Relaxed structures from a DFT study of CHCHCCH adsorbed on Si-terminated hexagonal MoSi2(10-11)

They can include metastable forms and reference structures, such as a clean host or a free molecule. Learned potentials proposed many of the starting structures, and made any amorphous part.

A slab (C4H3Mo18Si42), relaxed in rev-vdW-DF2 with the first 27 atoms held:
67
Lattice="10.3614 0 0 -1.1248 10.3002 0 0 0 22.5" pbc="T T F"
Si 4.466 0.665 6
Si 9.451 2.389 6.018
Si 7.545 4.098 6
Si 2.169 5.822 6.018
Si 0.262 7.532 6
Si 5.248 9.255 6.018
Si 1.502 1.751 6.596
Si 4.58 5.184 6.596
Si 7.659 8.617 6.596
Si 7.383 1.099 7.139
Mo 5.476 2.832 7.148
Si 0.1 4.532 7.139
Mo 8.555 6.265 7.148
Si 3.179 7.965 7.139
Mo 1.273 9.699 7.148
Mo 9.818 0.487 7.717
Mo 2.536 3.92 7.717
Mo 5.614 7.354 7.717
Si 3.408 1.566 8.296
Mo 8.417 3.292 8.287
Si 6.487 4.999 8.296
Mo 1.134 6.726 8.287
Si -0.796 8.433 8.296
Mo 4.213 10.159 8.287
Si 0.491 2.657 8.839
Si 3.57 6.09 8.839
Si 6.649 9.524 8.839
Si 4.469 3.8 9.336
Si 1.395 0.364 9.369
Si 6.36 2.089 9.398
Si 9.432 5.578 9.435
Si 7.543 7.247 9.409
Si 2.152 8.96 9.427
Si 1.475 4.912 10.046
Si 8.756 1.488 10.139
Si 4.552 8.339 10.064
Mo 2.292 2.549 10.521
Mo 5.452 5.98 10.496
Mo 8.512 9.434 10.492
Si 4.264 0.813 10.57
Si 7.321 4.239 10.567
Si 0.094 7.692 10.607
Mo 9.742 3.702 11.061
Mo 6.713 0.176 11.194
Mo 2.542 7.024 11.168
Mo 5.21 3.034 11.56
Mo 1.07 9.913 11.611
Si 3.377 4.693 11.745
Mo 8.417 6.508 11.679
Si 6.372 8.035 11.824
Si 0.316 1.241 11.858
Si 3.466 9.271 12.246
Si 7.455 2.317 12.294
Si 0.519 5.787 12.255
Si 3.258 1.77 12.828
Si -0.879 8.635 12.838
Si 1.35 3.381 12.931
Si 5.95 4.955 12.915
Si 4.517 6.855 12.891
Si 7.47 9.963 12.872
C 8.896 3.099 13.162
C -0.226 2.257 13.442
C 7.65 5.338 13.625
C 8.724 4.405 13.726
H -0.165 1.769 14.43
H 9.538 4.721 14.402
H 7.689 6.134 14.377

A slab (C4H3Mo18Si42), relaxed in rev-vdW-DF2 with the first 27 atoms held:
67
Lattice="10.3614 0 0 -1.1248 10.3002 0 0 0 22.5" pbc="T T F"
Si 4.466 0.665 6
Si 9.451 2.389 6.018
Si 7.545 4.098 6
Si 2.169 5.822 6.018
Si 0.262 7.532 6
Si 5.248 9.255 6.018
Si 1.502 1.751 6.596
Si 4.58 5.184 6.596
Si 7.659 8.617 6.596
Si 7.383 1.099 7.139
Mo 5.476 2.832 7.148
Si 0.1 4.532 7.139
Mo 8.555 6.265 7.148
Si 3.179 7.965 7.139
Mo 1.273 9.699 7.148
Mo 9.818 0.487 7.717
Mo 2.536 3.92 7.717
Mo 5.614 7.354 7.717
Si 3.408 1.566 8.296
Mo 8.417 3.292 8.287
Si 6.487 4.999 8.296
Mo 1.134 6.726 8.287
Si -0.796 8.433 8.296
Mo 4.213 10.159 8.287
Si 0.491 2.657 8.839
Si 3.57 6.09 8.839
Si 6.649 9.524 8.839
Si 1.38 0.367 9.375
Si 6.371 2.099 9.411
Si 4.474 3.804 9.364
Si 9.446 5.526 9.425
Si 7.548 7.232 9.447
Si 2.154 8.977 9.404
Si 4.531 8.339 10.034
Si 8.775 1.467 10.063
Si 1.478 4.901 10.056
Mo 2.346 2.554 10.48
Mo 5.456 6.004 10.528
Mo 8.518 9.396 10.501
Si 4.275 0.81 10.564
Si 7.354 4.275 10.607
Si 0.071 7.675 10.561
Mo 9.79 3.609 11.149
Mo 2.49 7.056 11.106
Mo 6.695 0.169 11.154
Mo 5.235 3.003 11.582
Mo 1.1 9.918 11.59
Si 3.294 4.661 11.844
Mo 8.413 6.489 11.787
Si 0.353 1.269 11.872
Si 6.334 8.128 11.904
Si 7.642 2.393 12.223
Si 0.441 5.814 12.241
Si 3.485 9.233 12.233
Si 8.738 0.179 12.711
Si 3.218 1.711 12.818
Si -0.744 8.686 12.801
Si 1.453 3.431 12.875
Si 5.796 4.973 12.895
Si 4.324 6.824 12.867
C 7.379 7.863 13.49
C 7.433 5.386 13.665
C 8.078 9.113 13.922
H 7.962 4.545 14.128
C 7.805 6.664 14.105
H 8.579 6.759 14.88
H 8.157 9.28 15.003

A slab (C4H3Mo18Si42), relaxed in rev-vdW-DF2 with the first 27 atoms held:
67
Lattice="10.3614 0 0 -1.1248 10.3002 0 0 0 22.5" pbc="T T F"
Si 4.466 0.665 6
Si 9.451 2.389 6.018
Si 7.545 4.098 6
Si 2.169 5.822 6.018
Si 0.262 7.532 6
Si 5.248 9.255 6.018
Si 1.502 1.751 6.596
Si 4.58 5.184 6.596
Si 7.659 8.617 6.596
Si 7.383 1.099 7.139
Mo 5.476 2.832 7.148
Si 0.1 4.532 7.139
Mo 8.555 6.265 7.148
Si 3.179 7.965 7.139
Mo 1.273 9.699 7.148
Mo 9.818 0.487 7.717
Mo 2.536 3.92 7.717
Mo 5.614 7.354 7.717
Si 3.408 1.566 8.296
Mo 8.417 3.292 8.287
Si 6.487 4.999 8.296
Mo 1.134 6.726 8.287
Si -0.796 8.433 8.296
Mo 4.213 10.159 8.287
Si 0.491 2.657 8.839
Si 3.57 6.09 8.839
Si 6.649 9.524 8.839
Si 4.468 3.816 9.326
Si 1.401 0.365 9.361
Si 6.346 2.083 9.408
Si 9.443 5.54 9.446
Si 7.556 7.239 9.384
Si 2.168 8.966 9.423
Si 8.763 1.499 10.131
Si 1.482 4.926 10.075
Si 4.576 8.328 10.073
Mo 2.303 2.558 10.502
Mo 5.456 5.98 10.488
Mo 8.506 9.433 10.491
Si 4.271 0.813 10.562
Si 7.335 4.228 10.567
Si 0.074 7.715 10.585
Mo 6.735 0.155 11.207
Mo 9.788 3.685 11.192
Mo 2.531 7.076 11.161
Mo 5.159 3.047 11.533
Mo 1.064 9.91 11.602
Mo 8.392 6.489 11.658
Si 0.38 1.304 11.814
Si 3.369 4.748 11.811
Si 6.454 8.091 11.84
Si 0.473 5.922 12.24
Si 3.473 9.29 12.242
Si 7.275 2.281 12.307
Si 3.22 1.702 12.831
Si 9.362 8.645 12.849
Si 1.623 3.539 12.863
Si 6.024 4.948 12.884
Si 4.587 6.883 12.867
Si 7.604 10.293 12.89
C 8.755 2.878 13.198
C 9.654 1.691 13.408
C 7.764 5.233 13.58
C 8.757 4.182 13.748
H -0.167 1.614 14.363
H 7.825 5.993 14.368
H 9.571 4.424 14.452

A slab (C4H3Mo18Si42), relaxed in rev-vdW-DF2 with the first 27 atoms held:
67
Lattice="10.3614 0 0 -1.1248 10.3002 0 0 0 22.5" pbc="T T F"
Si 4.466 0.665 6
Si 9.451 2.389 6.018
Si 7.545 4.098 6
Si 2.169 5.822 6.018
Si 0.262 7.532 6
Si 5.248 9.255 6.018
Si 1.502 1.751 6.596
Si 4.58 5.184 6.596
Si 7.659 8.617 6.596
Si 7.383 1.099 7.139
Mo 5.476 2.832 7.148
Si 0.1 4.532 7.139
Mo 8.555 6.265 7.148
Si 3.179 7.965 7.139
Mo 1.273 9.699 7.148
Mo 9.818 0.487 7.717
Mo 2.536 3.92 7.717
Mo 5.614 7.354 7.717
Si 3.408 1.566 8.296
Mo 8.417 3.292 8.287
Si 6.487 4.999 8.296
Mo 1.134 6.726 8.287
Si -0.796 8.433 8.296
Mo 4.213 10.159 8.287
Si 0.491 2.657 8.839
Si 3.57 6.09 8.839
Si 6.649 9.524 8.839
Si 1.394 0.367 9.367
Si 6.365 2.091 9.42
Si 4.47 3.8 9.409
Si 9.444 5.554 9.402
Si 7.54 7.237 9.373
Si 2.163 8.96 9.418
Si 8.755 1.469 10.056
Si 1.461 4.908 10.058
Si 4.567 8.337 10.069
Mo 2.365 2.567 10.52
Si 7.359 4.237 10.527
Mo 5.43 5.956 10.512
Mo 8.505 9.425 10.483
Si 4.272 0.842 10.604
Si 0.083 7.677 10.577
Mo 9.752 3.635 11.095
Mo 6.702 0.178 11.164
Mo 2.509 7.014 11.214
Mo 8.38 6.486 11.589
Mo 1.038 9.878 11.595
Mo 5.312 3.085 11.7
Si 0.215 1.236 11.839
Si 6.514 8.149 11.849
Si 3.304 4.667 11.879
Si 7.695 2.398 12.238
Si 3.444 9.298 12.249
Si 0.387 5.796 12.251
Si 4.575 7.011 12.722
Si 6.513 5.21 12.766
Si 9.364 8.582 12.82
Si 8.735 0.014 12.874
Si 2.725 1.556 12.908
Si 1.181 3.366 12.858
C 4.124 3.895 13.511
C 4.184 2.467 13.602
C 5.183 6.018 14.221
H 4.763 2.037 14.429
C 4.643 4.751 14.511
H 5.634 6.576 15.048
H 4.726 4.345 15.529

A slab (C4H3Mo18Si42), relaxed in rev-vdW-DF2 with the first 27 atoms held:
67
Lattice="10.3614 0 0 -1.1248 10.3002 0 0 0 22.5" pbc="T T F"
Si 4.466 0.665 6
Si 9.451 2.389 6.018
Si 7.545 4.098 6
Si 2.169 5.822 6.018
Si 0.262 7.532 6
Si 5.248 9.255 6.018
Si 1.502 1.751 6.596
Si 4.58 5.184 6.596
Si 7.659 8.617 6.596
Si 7.383 1.099 7.139
Mo 5.476 2.832 7.148
Si 0.1 4.532 7.139
Mo 8.555 6.265 7.148
Si 3.179 7.965 7.139
Mo 1.273 9.699 7.148
Mo 9.818 0.487 7.717
Mo 2.536 3.92 7.717
Mo 5.614 7.354 7.717
Si 3.408 1.566 8.296
Mo 8.417 3.292 8.287
Si 6.487 4.999 8.296
Mo 1.134 6.726 8.287
Si -0.796 8.433 8.296
Mo 4.213 10.159 8.287
Si 0.491 2.657 8.839
Si 3.57 6.09 8.839
Si 6.649 9.524 8.839
Si 4.464 3.805 9.345
Si 1.385 0.371 9.371
Si 6.359 2.086 9.402
Si 9.44 5.554 9.445
Si 7.536 7.244 9.387
Si 2.158 8.957 9.426
Si 1.472 4.905 10.039
Si 8.756 1.503 10.136
Si 4.575 8.337 10.083
Mo 2.312 2.558 10.492
Si 7.319 4.235 10.548
Mo 5.449 5.978 10.5
Mo 8.5 9.435 10.469
Si 4.266 0.819 10.554
Si 0.092 7.672 10.629
Mo 6.711 0.186 11.194
Mo 9.754 3.689 11.186
Mo 2.541 7.051 11.187
Mo 5.203 3.023 11.552
Mo 1.067 9.923 11.601
Mo 8.406 6.519 11.672
Si 3.332 4.683 11.806
Si 6.473 8.128 11.835
Si 0.3 1.289 11.867
Si 3.477 9.291 12.221
Si 7.517 2.4 12.334
Si 0.517 5.744 12.365
Si 8.722 0.087 12.832
Si 3.243 1.7 12.81
Si 4.616 6.883 12.849
Si -0.936 8.889 12.783
Si 1.492 3.409 12.87
Si 5.931 4.898 12.955
C 8.551 3.673 13.218
C 7.804 4.943 13.402
C -0.605 6.477 13.687
C 8.409 6.092 13.974
H 9.2 3.402 14.061
H -0.184 7.287 14.302
H 7.796 6.777 14.572
